Relaxed structures: I4/mmm VNi3(112) on I4/mmm MoSi2(101)

2 cells of VNi3(112) on 3 of MoSi2(101), with [1-31] along [1-3-1]; the film is strained by −2.4% and −2.6% in the plane and +1.6% along its normal. The learned potential PET-MAD placed the film on the substrate, for up to three pairs of terminations. DFT then relaxed up to 6 Å on each side of the interface, with the rest of the substrate held and the rest of the film rigid, and the same atoms of each slab alone.

The interface (12 Mo, 36 Ni, 24 Si and 12 V atoms), relaxed in r2SCAN+rVV10:
84
Lattice="4.7969 4.2231 0 -4.7969 4.2231 0 0 0 35.84" pbc="T T F"
Si -1.598 3.076 6.668
Si 1.599 3.076 6.668
Si 0 7.3 6.668
Mo -3.196 4.865 7.565
Mo 0.002 4.865 7.565
Mo 3.199 4.865 7.565
Si 0.002 2.41 8.471
Si -1.597 6.633 8.471
Si 1.601 6.633 8.471
Si 0 0.005 9.444
Si -1.599 4.228 9.444
Si 1.599 4.228 9.444
Mo -1.599 1.795 10.465
Mo 1.599 1.795 10.465
Mo 0 6.018 10.465
Si -3.198 3.598 11.436
Si 0 3.598 11.436
Si 3.198 3.598 11.436
Si 0.003 1.198 12.408
Si -1.599 5.429 12.416
Si 1.596 5.421 12.408
Mo -1.599 3.011 13.4
Mo 1.599 2.998 13.402
Mo 0 7.221 13.402
Si -3.19 4.804 14.415
Si -0.008 4.804 14.415
Si 3.198 4.786 14.394
Si -0.026 2.432 15.325
Si 1.625 6.655 15.324
Si -1.599 6.611 15.412
Mo 1.606 4.178 16.315
Mo -0.007 8.401 16.315
Mo -1.599 4.202 16.43
Si -1.599 1.7 17.144
Si 1.39 1.807 17.193
Si 0.209 6.03 17.193
V 3.199 3.215 18.694
Ni -0.375 1.057 18.949
Ni 1.976 5.28 18.95
Ni 0.808 3.182 18.967
Ni 0.794 7.405 18.966
V -1.597 3.187 19.091
Ni -2.764 5.243 19.08
Ni -0.432 5.243 19.08
Ni -1.598 1.772 21.012
V 0.806 1.822 21.035
Ni 2.009 3.91 21
Ni 4.389 3.91 20.999
Ni -1.598 6.034 21.038
V 0.796 6.046 21.035
Ni -2.799 3.902 21.075
Ni -0.396 3.903 21.075
Ni -2.792 2.538 23.096
Ni -0.403 2.538 23.096
Ni 1.998 2.547 23.082
V 3.199 4.646 23.079
Ni -4.003 4.654 23.089
V -1.598 4.665 23.1
Ni 0.808 4.655 23.089
Ni -0.396 6.77 23.082
Ni -0.398 1.182 25.143
Ni -1.597 3.288 25.139
V 0.8 3.293 25.13
Ni 3.2 3.288 25.139
Ni -2.797 5.404 25.142
Ni -0.398 5.405 25.143
Ni 2 5.404 25.142
V 0.8 7.516 25.13
V -1.597 1.913 27.221
Ni 0.802 1.926 27.207
Ni -2.802 4.038 27.168
Ni -0.394 4.037 27.169
Ni 1.995 4.038 27.168
Ni 4.402 4.037 27.169
V -1.597 6.136 27.221
Ni 0.802 6.149 27.207
Ni -2.779 2.647 29.205
Ni -0.413 2.647 29.205
Ni 2.018 2.647 29.205
V -3.994 4.776 29.17
Ni -1.597 4.758 29.235
V 0.803 4.776 29.17
Ni 3.2 4.758 29.235
Ni -0.413 6.87 29.205

The strained slab of I4/mmm VNi3(112) alone (36 Ni and 12 V atoms), relaxed in r2SCAN+rVV10:
48
Lattice="4.7969 4.2231 0 -4.7969 4.2231 0 0 0 24" pbc="T T F"
Ni 0.801 3.214 6.834
Ni 0.801 7.437 6.834
Ni -0.37 1.12 6.892
V -1.598 3.212 6.937
V 3.199 3.212 6.937
Ni -2.826 5.343 6.892
Ni -0.37 5.343 6.892
Ni 1.971 5.343 6.892
Ni -1.598 1.834 8.901
V 0.8 1.856 8.856
Ni -2.798 3.943 8.935
Ni -0.398 3.943 8.935
Ni 1.999 3.943 8.935
Ni 4.399 3.943 8.935
Ni -1.598 6.057 8.901
V 0.801 6.079 8.856
Ni -2.798 2.575 10.965
Ni -0.398 2.575 10.965
Ni 1.999 2.575 10.965
Ni -3.997 4.694 10.973
V -1.598 4.686 10.983
Ni 0.8 4.694 10.973
V 3.199 4.686 10.983
Ni -0.398 6.798 10.965
Ni -0.398 1.216 13.022
Ni -1.597 3.322 13.018
V 0.799 3.327 13.009
Ni 3.199 3.322 13.018
Ni -2.798 5.439 13.021
Ni -0.398 5.439 13.022
Ni 1.999 5.439 13.021
V 0.799 7.55 13.009
Ni -2.802 4.072 15.047
Ni -0.395 4.072 15.048
Ni 1.995 4.072 15.047
Ni 4.402 4.072 15.048
V -1.598 1.947 15.099
Ni 0.801 1.96 15.086
V -1.598 6.17 15.099
Ni 0.801 6.183 15.086
V -3.995 4.81 17.049
V 0.802 4.81 17.049
Ni -2.78 2.682 17.084
Ni -0.413 2.681 17.084
Ni 2.017 2.682 17.084
Ni -1.597 4.792 17.114
Ni 3.2 4.792 17.114
Ni -0.413 6.904 17.084
